Relaxed crystal structures

Ti2Ta3C3N2 (I4/mmm), relaxed in r2SCAN:
{"group": "I4/mmm", "cell": {"a": 3.107, "c": 21.827}, "sites": [["Ta", "2a", 0, 0, 0], ["C", "2b", 0, 0, 0.5], ["Ti", "4e", 0, 0, 0.4007], ["N", "4e", 0, 0, 0.0991], ["Ta", "4e", 0, 0, 0.1987], ["C", "4e", 0, 0, 0.3012]]}

Ti3W2C3N2 (I4/mmm), relaxed in r2SCAN:
{"group": "I4/mmm", "cell": {"a": 3.047, "c": 21.478}, "sites": [["Ti", "2a", 0, 0, 0], ["C", "2b", 0, 0, 0.5], ["W", "4e", 0, 0, 0.4025], ["C", "4e", 0, 0, 0.1007], ["Ti", "4e", 0, 0, 0.2013], ["N", "4e", 0, 0, 0.2991]]}

Ti2V3C3N2 (I4/mmm), relaxed in r2SCAN:
{"group": "I4/mmm", "cell": {"a": 2.952, "c": 21.045}, "sites": [["V", "2a", 0, 0, 0], ["C", "2b", 0, 0, 0.5], ["V", "4e", 0, 0, 0.4039], ["C", "4e", 0, 0, 0.0979], ["Ti", "4e", 0, 0, 0.1971], ["N", "4e", 0, 0, 0.3005]]}

Ti2Ta3C3N2 (R3m), relaxed in r2SCAN:
{"group": "R3m", "cell": {"a": 3.102, "c": 37.863}, "sites": [["Ta", "3a", 0, 0, 0], ["C", "3a", 0, 0, 0.6997], ["Ta", "3a", 0, 0, 0.4004], ["C", "3a", 0, 0, 0.1019], ["Ta", "3a", 0, 0, 0.8033], ["C", "3a", 0, 0, 0.5039], ["Ti", "3a", 0, 0, 0.2025], ["N", "3a", 0, 0, 0.9024], ["Ti", "3a", 0, 0, 0.5997], ["N", "3a", 0, 0, 0.2985]]}

Ti2Ta3C3N2 (Immm), relaxed in r2SCAN:
{"group": "Immm", "cell": {"a": 3.097, "b": 4.39, "c": 15.475}, "sites": [["Ta", "2a", 0, 0, 0], ["C", "2d", 0.5, 0, 0.5], ["Ta", "4i", 0, 0, 0.3996], ["C", "4j", 0.5, 0, 0.1036], ["Ti", "4i", 0, 0, 0.1999], ["N", "4j", 0.5, 0, 0.298]]}
